Relaxed structures from a DFT study of RuO adsorbed on Ru(0001) precovered with 5.9 I per nm²

They can include metastable forms and reference structures, such as a clean host or a free molecule. Learned potentials proposed many of the starting structures, and made any amorphous part.

A slab (I6ORu65), relaxed in rev-vdW-DF2 with the first 32 atoms held:
72
Lattice="10.8425 0 0 -5.4212 9.3898 0 0 0 22.5" pbc="T T F"
Ru 0 1.565 6
Ru 2.711 1.565 6
Ru 5.421 1.565 6
Ru 8.132 1.565 6
Ru -1.355 3.912 6
Ru 1.355 3.912 6
Ru 4.066 3.912 6
Ru 6.777 3.912 6
Ru -2.711 6.26 6
Ru 0 6.26 6
Ru 2.711 6.26 6
Ru 5.421 6.26 6
Ru -4.066 8.607 6
Ru -1.355 8.607 6
Ru 1.355 8.607 6
Ru 4.066 8.607 6
Ru 1.355 0.783 8.138
Ru 4.066 0.783 8.138
Ru 6.777 0.783 8.138
Ru 9.487 0.783 8.138
Ru 0 3.13 8.138
Ru 2.711 3.13 8.138
Ru 5.421 3.13 8.138
Ru 8.132 3.13 8.138
Ru -1.355 5.477 8.138
Ru 1.355 5.477 8.138
Ru 4.066 5.477 8.138
Ru 6.777 5.477 8.138
Ru -2.711 7.825 8.138
Ru 0 7.825 8.138
Ru 2.711 7.825 8.138
Ru 5.421 7.825 8.138
Ru 1.364 3.898 10.239
Ru 0.001 1.554 10.271
Ru 2.709 1.574 10.253
Ru 5.429 1.562 10.257
Ru 8.137 1.564 10.274
Ru -1.354 3.928 10.287
Ru 4.071 3.915 10.261
Ru 6.788 3.916 10.259
Ru -2.684 6.255 10.273
Ru 0.008 6.26 10.308
Ru 2.716 6.269 10.268
Ru 5.424 6.266 10.268
Ru -4.064 8.607 10.262
Ru -1.349 8.601 10.26
Ru 1.358 8.605 10.306
Ru 4.065 8.603 10.277
Ru 1.368 0.766 12.319
Ru 4.058 0.801 12.279
Ru 6.765 0.812 12.344
Ru 9.472 0.792 12.325
Ru 0.026 3.119 12.326
Ru 5.43 3.141 12.301
Ru 8.134 3.122 12.325
Ru 2.697 3.157 12.324
Ru 1.46 5.409 12.327
Ru 4.075 5.464 12.327
Ru 6.792 5.464 12.305
Ru -2.73 7.831 12.317
Ru 5.431 7.84 12.318
Ru -1.411 5.449 12.437
Ru 2.731 7.821 12.392
Ru -0.022 7.957 12.429
Ru 0.461 6.275 14.219
O -1.231 5.514 14.375
I 5.169 0.316 14.634
I 5.504 4.638 14.56
I -4.081 8.53 14.588
I 8.82 2.006 14.681
I 1.616 3.223 14.781
I 2.702 7.431 15.122

A slab (I6ORu65), relaxed in rev-vdW-DF2 with the first 32 atoms held:
72
Lattice="10.8425 0 0 -5.4212 9.3898 0 0 0 22.5" pbc="T T F"
Ru 0 1.565 6
Ru 2.711 1.565 6
Ru 5.421 1.565 6
Ru 8.132 1.565 6
Ru -1.355 3.912 6
Ru 1.355 3.912 6
Ru 4.066 3.912 6
Ru 6.777 3.912 6
Ru -2.711 6.26 6
Ru 0 6.26 6
Ru 2.711 6.26 6
Ru 5.421 6.26 6
Ru -4.066 8.607 6
Ru -1.355 8.607 6
Ru 1.355 8.607 6
Ru 4.066 8.607 6
Ru 1.355 0.783 8.138
Ru 4.066 0.783 8.138
Ru 6.777 0.783 8.138
Ru 9.487 0.783 8.138
Ru 0 3.13 8.138
Ru 2.711 3.13 8.138
Ru 5.421 3.13 8.138
Ru 8.132 3.13 8.138
Ru -1.355 5.477 8.138
Ru 1.355 5.477 8.138
Ru 4.066 5.477 8.138
Ru 6.777 5.477 8.138
Ru -2.711 7.825 8.138
Ru 0 7.825 8.138
Ru 2.711 7.825 8.138
Ru 5.421 7.825 8.138
Ru -1.368 3.921 10.243
Ru 0.004 1.557 10.262
Ru 2.709 1.582 10.288
Ru 5.425 1.573 10.271
Ru 8.149 1.568 10.268
Ru 1.383 3.908 10.261
Ru 4.056 3.894 10.273
Ru 6.785 3.911 10.27
Ru -2.695 6.269 10.284
Ru 0.003 6.257 10.274
Ru 2.714 6.25 10.264
Ru 5.434 6.261 10.269
Ru -4.056 8.599 10.268
Ru -1.355 8.596 10.278
Ru 1.363 8.606 10.257
Ru 4.071 8.611 10.276
Ru 1.337 0.78 12.339
Ru 4.099 0.78 12.312
Ru 6.792 0.776 12.297
Ru 0.009 3.101 12.269
Ru 5.439 3.149 12.325
Ru 8.132 3.139 12.336
Ru -1.324 5.474 12.34
Ru 1.354 5.494 12.326
Ru 4.066 5.48 12.3
Ru 6.797 5.486 12.322
Ru 0.008 7.834 12.327
Ru 2.711 7.81 12.313
Ru 5.418 7.816 12.331
Ru 9.477 0.79 12.357
Ru -2.725 7.831 12.353
Ru 2.74 3.129 12.519
O 2.854 3.012 14.415
Ru 1.056 2.376 14.518
I 6.696 4.029 14.588
I 3.91 6.91 14.58
I 0.221 9.365 14.586
I 0.164 4.944 14.692
I -3.501 9.067 14.769
I 9.461 1.352 15.052

A slab (I6ORu65), relaxed in rev-vdW-DF2 with the first 32 atoms held:
72
Lattice="10.8425 0 0 -5.4212 9.3898 0 0 0 22.5" pbc="T T F"
Ru 0 1.565 6
Ru 2.711 1.565 6
Ru 5.421 1.565 6
Ru 8.132 1.565 6
Ru -1.355 3.912 6
Ru 1.355 3.912 6
Ru 4.066 3.912 6
Ru 6.777 3.912 6
Ru -2.711 6.26 6
Ru 0 6.26 6
Ru 2.711 6.26 6
Ru 5.421 6.26 6
Ru -4.066 8.607 6
Ru -1.355 8.607 6
Ru 1.355 8.607 6
Ru 4.066 8.607 6
Ru 1.355 0.783 8.138
Ru 4.066 0.783 8.138
Ru 6.777 0.783 8.138
Ru 9.487 0.783 8.138
Ru 0 3.13 8.138
Ru 2.711 3.13 8.138
Ru 5.421 3.13 8.138
Ru 8.132 3.13 8.138
Ru -1.355 5.477 8.138
Ru 1.355 5.477 8.138
Ru 4.066 5.477 8.138
Ru 6.777 5.477 8.138
Ru -2.711 7.825 8.138
Ru 0 7.825 8.138
Ru 2.711 7.825 8.138
Ru 5.421 7.825 8.138
Ru -0.01 6.259 10.242
Ru 0.012 1.558 10.265
Ru 2.713 1.57 10.272
Ru 5.423 1.564 10.264
Ru 8.14 1.558 10.256
Ru -1.349 3.914 10.271
Ru 1.363 3.907 10.273
Ru 4.066 3.912 10.306
Ru 6.781 3.907 10.251
Ru -2.692 6.256 10.26
Ru 2.714 6.252 10.312
Ru 5.42 6.258 10.263
Ru -4.056 8.606 10.264
Ru -1.357 8.608 10.269
Ru 1.382 8.594 10.288
Ru 4.055 8.585 10.269
Ru 1.369 0.763 12.324
Ru 4.08 0.792 12.309
Ru 6.779 0.788 12.311
Ru 9.476 0.77 12.297
Ru -0.016 3.113 12.329
Ru 5.458 3.131 12.325
Ru 8.141 3.113 12.311
Ru 1.229 5.423 12.342
Ru 6.797 5.469 12.281
Ru -2.726 7.818 12.322
Ru -0.007 7.841 12.323
Ru 5.437 7.837 12.319
Ru 2.695 3.111 12.393
Ru 4.186 5.431 12.425
Ru -1.321 5.485 12.353
Ru 2.728 7.871 12.441
Ru 2.467 5.807 14.23
O 2.627 7.655 14.378
I 5.454 0.282 14.587
I 9.396 2.216 14.556
I 5.836 4.617 14.608
I -4.1 8.605 14.587
I -0.856 5.941 14.972
I 2.407 3.273 15.117

A slab (I6ORu65), relaxed in rev-vdW-DF2 with the first 32 atoms held:
72
Lattice="10.8425 0 0 -5.4212 9.3898 0 0 0 22.5" pbc="T T F"
Ru 0 1.565 6
Ru 2.711 1.565 6
Ru 5.421 1.565 6
Ru 8.132 1.565 6
Ru -1.355 3.912 6
Ru 1.355 3.912 6
Ru 4.066 3.912 6
Ru 6.777 3.912 6
Ru -2.711 6.26 6
Ru 0 6.26 6
Ru 2.711 6.26 6
Ru 5.421 6.26 6
Ru -4.066 8.607 6
Ru -1.355 8.607 6
Ru 1.355 8.607 6
Ru 4.066 8.607 6
Ru 1.355 0.783 8.138
Ru 4.066 0.783 8.138
Ru 6.777 0.783 8.138
Ru 9.487 0.783 8.138
Ru 0 3.13 8.138
Ru 2.711 3.13 8.138
Ru 5.421 3.13 8.138
Ru 8.132 3.13 8.138
Ru -1.355 5.477 8.138
Ru 1.355 5.477 8.138
Ru 4.066 5.477 8.138
Ru 6.777 5.477 8.138
Ru -2.711 7.825 8.138
Ru 0 7.825 8.138
Ru 2.711 7.825 8.138
Ru 5.421 7.825 8.138
Ru 2.727 1.564 10.238
Ru 0.004 1.558 10.308
Ru 5.413 1.562 10.253
Ru 8.141 1.563 10.26
Ru -1.337 3.892 10.273
Ru 1.343 3.904 10.286
Ru 4.076 3.917 10.27
Ru 6.778 3.911 10.262
Ru 0.003 6.248 10.259
Ru -2.714 6.255 10.268
Ru 2.715 6.256 10.274
Ru 5.425 6.263 10.277
Ru -4.071 8.598 10.268
Ru -1.355 8.602 10.261
Ru 1.362 8.602 10.257
Ru 4.07 8.606 10.306
Ru 1.466 0.726 12.326
Ru 4.036 0.781 12.324
Ru 6.757 0.78 12.279
Ru 2.732 3.112 12.324
Ru 5.442 3.127 12.319
Ru 8.118 3.144 12.317
Ru -1.336 5.471 12.305
Ru 1.364 5.479 12.325
Ru 4.05 5.485 12.325
Ru 6.768 5.461 12.318
Ru -2.694 7.824 12.327
Ru -0.005 7.812 12.301
Ru 2.68 7.819 12.345
Ru 9.363 0.736 12.43
Ru -0.002 3.193 12.437
Ru 5.435 7.808 12.392
Ru 0.223 1.162 14.22
O 0.039 3.008 14.374
I 7.74 0.072 14.634
I 6.836 3.967 14.588
I -1.264 7.002 14.56
I 2.673 5.459 14.681
I 3.436 1.696 14.776
I 5.765 8.033 15.122

A slab (I6ORu65), relaxed in rev-vdW-DF2 with the first 32 atoms held:
72
Lattice="10.8425 0 0 -5.4212 9.3898 0 0 0 22.5" pbc="T T F"
Ru 0 1.565 6
Ru 2.711 1.565 6
Ru 5.421 1.565 6
Ru 8.132 1.565 6
Ru -1.355 3.912 6
Ru 1.355 3.912 6
Ru 4.066 3.912 6
Ru 6.777 3.912 6
Ru -2.711 6.26 6
Ru 0 6.26 6
Ru 2.711 6.26 6
Ru 5.421 6.26 6
Ru -4.066 8.607 6
Ru -1.355 8.607 6
Ru 1.355 8.607 6
Ru 4.066 8.607 6
Ru 1.355 0.783 8.138
Ru 4.066 0.783 8.138
Ru 6.777 0.783 8.138
Ru 9.487 0.783 8.138
Ru 0 3.13 8.138
Ru 2.711 3.13 8.138
Ru 5.421 3.13 8.138
Ru 8.132 3.13 8.138
Ru -1.355 5.477 8.138
Ru 1.355 5.477 8.138
Ru 4.066 5.477 8.138
Ru 6.777 5.477 8.138
Ru -2.711 7.825 8.138
Ru 0 7.825 8.138
Ru 2.711 7.825 8.138
Ru 5.421 7.825 8.138
Ru 8.134 1.527 10.24
Ru -0.005 1.577 10.296
Ru 2.719 1.569 10.266
Ru 5.439 1.57 10.278
Ru -1.348 3.905 10.284
Ru 1.351 3.906 10.272
Ru 4.081 3.9 10.275
Ru 6.767 3.929 10.257
Ru -2.697 6.245 10.282
Ru -0.004 6.243 10.263
Ru 2.723 6.256 10.259
Ru 5.43 6.255 10.259
Ru -4.065 8.605 10.268
Ru -1.347 8.601 10.259
Ru 1.359 8.599 10.26
Ru 4.076 8.606 10.267
Ru 6.771 0.742 12.337
Ru 1.371 0.789 12.315
Ru 4.07 0.79 12.308
Ru 8.053 3.048 12.277
Ru 2.713 3.139 12.322
Ru 1.362 5.473 12.309
Ru 4.104 5.476 12.306
Ru -0.007 7.793 12.306
Ru 2.7 7.817 12.312
Ru 5.424 7.83 12.309
Ru -2.694 7.861 12.308
Ru 9.505 0.765 12.359
Ru 0.056 3.126 12.428
Ru 5.451 3.113 12.378
Ru -1.349 5.504 12.428
Ru 6.807 5.502 12.448
O -2.545 5.503 14.01
Ru -1.968 3.659 14.303
I 2.765 0.005 14.573
I 1.565 4.053 14.611
I 5.088 6.518 14.623
I 1.281 8.386 14.573
I 6.201 2.956 15.009
I 9.719 1.194 15.072
